Relaxed surfaces of ZnPt7 (Fm-3m)

Miller indices refer to the conventional cell with roughly a = 7.8 Å. A slab's termination, or an adsorbate's site, needn't be the most stable one. Unless it was free, the lattice is the bulk crystal's, which may come from another functional.

A (111) slab (21 Pt and 3 Zn atoms), relaxed in r2SCAN with the first 8 atoms held:
24
Lattice="5.5411 0 0 -2.7706 4.7988 0 0 0 25.5308" pbc="T T F"
Pt 0 1.6 11.634
Pt 2.771 1.6 11.634
Pt -1.385 3.999 11.634
Pt 1.385 3.999 11.634
Pt 1.385 0.8 13.896
Pt 4.156 0.8 13.896
Zn 0 3.199 13.896
Pt 2.771 3.199 13.896
Pt 1.371 0.792 7.131
Pt 4.17 0.792 7.131
Pt 0 3.199 7.109
Pt 2.771 3.215 7.131
Zn 0 0 9.318
Pt 2.771 0.001 9.389
Pt 1.386 2.399 9.389
Pt 4.155 2.399 9.389
Pt 2.771 0.005 16.148
Pt 1.389 2.397 16.148
Pt 4.152 2.397 16.148
Pt 0 0 16.16
Pt 0 1.596 18.414
Pt -1.388 4.001 18.414
Pt 1.388 4.001 18.414
Zn 2.771 1.6 18.489

A (110) slab (28 Pt and 4 Zn atoms), relaxed in r2SCAN:
32
Lattice="5.5411 0 0 0 7.8364 0 0 0 25.3023" pbc="T T F"
Pt 1.402 1.994 7.362
Pt 4.14 1.994 7.362
Zn 2.771 3.979 8.401
Pt 0 3.946 8.501
Pt 0 7.792 8.539
Pt 2.771 7.812 8.504
Pt 1.402 5.844 9.735
Pt 4.139 5.844 9.735
Pt 1.38 1.942 10.003
Pt 4.161 1.942 10.003
Zn 0 7.784 11.235
Pt 2.771 3.939 11.275
Pt 0 3.964 11.261
Pt 2.771 7.799 11.275
Pt 1.387 5.894 12.614
Pt 4.154 5.894 12.614
Pt 1.384 1.976 12.689
Pt 4.157 1.976 12.689
Pt 0 0.021 14.028
Pt 2.771 0.046 14.042
Pt 0 3.881 14.027
Zn 2.771 3.866 14.067
Pt 1.39 5.86 15.299
Pt 4.151 5.86 15.299
Pt 1.368 1.925 15.567
Pt 4.173 1.925 15.567
Pt 2.771 0.028 16.802
Pt 0 3.894 16.798
Pt 2.771 3.874 16.764
Zn 0 0.061 16.901
Pt 1.369 5.912 17.941
Pt 4.172 5.912 17.941

A (331) slab (42 Pt and 6 Zn atoms), relaxed in r2SCAN with the first 24 atoms held:
48
Lattice="5.5411 0 0 2.7706 12.0766 0 0 0 25.9056" pbc="T T F"
Pt 2.771 3.814 10.706
Pt 5.541 3.814 10.706
Pt 4.156 9.852 10.706
Pt 6.926 9.852 10.706
Zn 0 0 11.604
Pt 2.771 0 11.604
Pt 1.385 6.038 11.604
Pt 4.156 6.038 11.604
Pt 1.385 2.225 12.503
Pt 4.156 2.225 12.503
Pt 2.771 8.263 12.503
Pt 5.541 8.263 12.503
Zn 2.771 4.449 13.402
Pt 5.541 4.449 13.402
Pt 4.156 10.488 13.402
Pt 6.926 10.488 13.402
Pt 2.771 0.636 14.301
Pt 5.541 0.636 14.301
Pt 4.156 6.674 14.301
Pt 6.926 6.674 14.301
Pt 1.385 2.86 15.2
Pt 4.156 2.86 15.2
Pt 2.771 8.899 15.2
Zn 5.541 8.899 15.2
Pt 1.405 1.136 7.365
Pt 4.141 1.135 7.365
Zn 2.772 3.364 7.929
Pt 5.542 3.345 8.025
Pt 1.378 5.475 8.929
Pt 4.164 5.475 8.928
Pt 5.541 11.429 8.937
Pt 2.771 11.443 8.993
Zn 5.541 7.67 9.734
Pt 2.771 7.657 9.814
Pt 1.383 1.618 9.906
Pt 4.157 1.618 9.906
Pt 4.158 11.091 16.004
Pt 6.924 11.091 16.005
Pt 2.771 5.051 16.079
Pt 5.542 5.061 16.123
Pt 2.771 1.329 16.959
Zn 5.541 1.38 17.032
Pt 4.17 7.254 16.982
Pt 6.912 7.254 16.982
Pt 5.54 9.423 17.812
Pt 2.77 9.424 17.86
Pt 4.137 11.712 18.522
Pt 6.944 11.712 18.522

A (211) slab (49 Pt and 7 Zn atoms), relaxed in r2SCAN with the first 24 atoms held:
56
Lattice="5.5411 0 0 0 13.573 0 0 0 24.6173" pbc="T T F"
Zn 0 0 10.309
Pt 2.771 0 10.309
Pt 0 6.786 10.309
Pt 2.771 6.786 10.309
Pt 1.385 4.524 11.109
Pt 4.156 4.524 11.109
Pt 1.385 11.311 11.109
Pt 4.156 11.311 11.109
Pt 0 2.262 11.909
Pt 2.771 2.262 11.909
Pt 0 9.049 11.909
Zn 2.771 9.049 11.909
Pt 1.385 0 12.709
Pt 4.156 0 12.709
Pt 1.385 6.786 12.709
Pt 4.156 6.786 12.709
Zn 0 4.524 13.508
Pt 2.771 4.524 13.508
Pt 0 11.311 13.508
Pt 2.771 11.311 13.508
Pt 1.385 2.262 14.308
Pt 4.156 2.262 14.308
Pt 1.385 9.049 14.308
Pt 4.156 9.049 14.308
Pt 0 2.103 7.29
Pt 2.771 2.078 7.265
Zn 0 8.887 7.266
Pt 2.771 8.884 7.267
Pt 1.379 6.681 7.922
Pt 4.162 6.681 7.922
Pt 1.351 13.444 7.963
Pt 4.19 13.444 7.963
Zn 2.771 4.473 8.124
Pt 0 4.49 8.613
Pt 0 11.227 8.575
Pt 2.771 11.27 8.597
Pt 1.398 2.304 9.575
Pt 4.143 2.304 9.575
Pt 1.383 9.067 9.554
Pt 4.158 9.067 9.554
Pt 0 6.738 15.039
Pt 0 13.532 15.028
Zn 2.771 13.534 15.043
Pt 2.771 6.759 15.075
Pt 1.374 4.536 16.003
Pt 4.167 4.536 16.003
Pt 1.377 11.287 16.006
Pt 4.164 11.287 16.006
Pt 0 2.336 16.712
Pt 2.771 2.345 16.714
Pt 2.771 9.127 16.712
Zn 0 9.177 16.835
Pt 1.418 0.105 17.256
Pt 4.123 0.105 17.256
Pt 1.356 6.981 17.35
Pt 4.185 6.981 17.35
